Relaxed structures: In0.3125Ga0.6875As/Al0.625Ga0.375As0.25Sb0.75 on In0.375Al0.625As(001)

Each layer is strained to the substrate's lattice, and an alloy is one quasirandom cell.

Bulk Al0.625Ga0.375As0.25Sb0.75, strained in its (001) plane (10 Al, 4 As, 6 Ga and 12 Sb atoms), relaxed in r2SCAN+rVV10:
32
Lattice="8.235 0 0 0 8.235 0 0 0 12.4124" pbc="T T T"
Ga 0.017 4.11 0.745
Al 4.099 4.113 0.784
Al 0.105 0.002 0.88
Al 4.004 0.004 0.907
Sb 6.197 0.001 2.377
Sb 2.024 4.113 2.377
Sb 6.212 4.115 2.372
As 2.029 8.234 2.399
Al 1.96 1.963 3.887
Al 1.96 6.266 3.889
Al 6.297 2.043 3.998
Al 6.296 6.19 4
As 0.048 2.022 5.436
Sb 4.093 2.023 5.427
As 0.048 6.208 5.442
Sb 4.093 6.21 5.436
Ga 0.034 4.109 6.802
Ga 0.069 0.003 6.904
Ga 4.112 4.111 6.954
Al 4.001 0.005 7.082
As 1.997 0.012 8.476
Sb 6.207 0 8.484
Sb 2.032 4.119 8.472
Sb 6.223 4.113 8.468
Ga 2.029 1.979 9.966
Al 2.033 6.288 9.959
Ga 6.192 2.046 10.073
Al 6.193 6.186 10.09
Sb 0.03 2.021 11.628
Sb 4.075 2.019 11.608
Sb 0.041 6.211 11.647
Sb 4.07 6.217 11.63

A superlattice of the two layers (17 Al, 31 As, 22 Ga, 9 In and 17 Sb atoms), relaxed in r2SCAN:
96
Lattice="8.235 0 0 0 8.235 0 0 0 35.8881" pbc="T T T"
In 0.058 4.136 0.626
In 0.034 8.216 0.653
Ga 4.058 4.143 0.818
In 4.097 8.217 0.846
As 6.129 4.207 2.134
As 2.1 4.115 2.302
As 6.237 8.141 2.271
As 2.011 0.003 2.381
Ga 6.191 6.142 3.647
Ga 2.052 2.07 3.73
In 6.193 2.091 3.679
Ga 2.05 6.162 3.712
As 4.147 6.168 5.046
As 8.211 6.151 5.077
As 0.084 2.067 5.194
As 4.043 2.057 5.162
Ga -0.001 4.144 6.508
Ga 4.124 4.147 6.474
Ga 4.126 8.195 6.475
Ga 8.232 8.193 6.507
As 2.071 4.214 7.821
As 2.081 8.129 7.845
As 6.17 4.115 7.879
As 6.157 8.233 7.903
In 2.084 2.071 9.305
Ga 6.156 2.075 9.296
Ga 2.081 6.154 9.282
Ga 6.16 6.158 9.28
As 0.011 6.168 10.605
As 8.134 2.058 10.725
As 4.111 6.085 10.69
As 4.222 2.157 10.812
Ga 4.134 4.164 12.241
In 0.007 8.189 12.246
In 4.119 8.199 12.231
In 8.225 4.155 12.26
As 2.165 4.12 13.738
As 6.074 4.234 13.748
As 2.072 0.001 13.839
As 6.171 8.117 13.799
Ga 2.095 2.086 15.169
In 6.145 2.059 15.21
Ga 2.091 6.152 15.167
Ga 6.147 6.176 15.246
As 0.118 2.065 16.615
As 0.031 6.164 16.551
As 4.087 6.189 16.646
As 4.001 2.043 16.716
Ga 0.023 4.131 17.946
Al 4.094 4.131 18.015
Al 0.12 8.218 17.96
Al 3.99 8.217 18.084
As 2.002 8.213 19.546
Sb 6.222 8.232 19.495
Sb 2.017 4.136 19.586
Sb 6.218 4.116 19.566
Al 1.95 1.948 21.032
Al 6.304 2.021 21.147
Al 1.949 6.286 21.073
Al 6.304 6.21 21.152
As 0.047 2.016 22.592
Sb 4.091 2.014 22.568
As 0.037 6.216 22.612
Sb 4.099 6.221 22.59
Ga 0.028 4.108 23.954
Ga 0.063 0.007 24.065
Ga 4.111 4.109 24.095
Al 4.001 0.01 24.234
As 1.997 0.01 25.622
Sb 6.203 0.003 25.638
Sb 2.029 4.119 25.62
Sb 6.219 4.114 25.62
Ga 2.022 1.972 27.108
Al 2.027 6.292 27.106
Ga 6.193 2.047 27.222
Al 6.196 6.189 27.241
Sb 4.071 2.016 28.738
Sb 0.029 2.007 28.778
Sb 0.041 6.233 28.806
Sb 4.067 6.227 28.767
Ga 0.029 4.109 30.281
Al 4.091 4.112 30.307
Al 0.091 0.011 30.48
Al 4.006 0.013 30.455
Sb 2.034 4.104 31.911
Sb 6.205 4.114 31.872
As 2.05 0.017 31.965
Sb 6.163 0.009 31.975
Al 1.984 6.259 33.41
Al 1.989 1.98 33.461
Al 6.262 6.147 33.536
Al 6.266 2.094 33.551
As 0.037 2.044 34.93
As 0.05 6.192 34.888
Sb 4.1 2.137 35.046
Sb 4.075 6.106 34.999
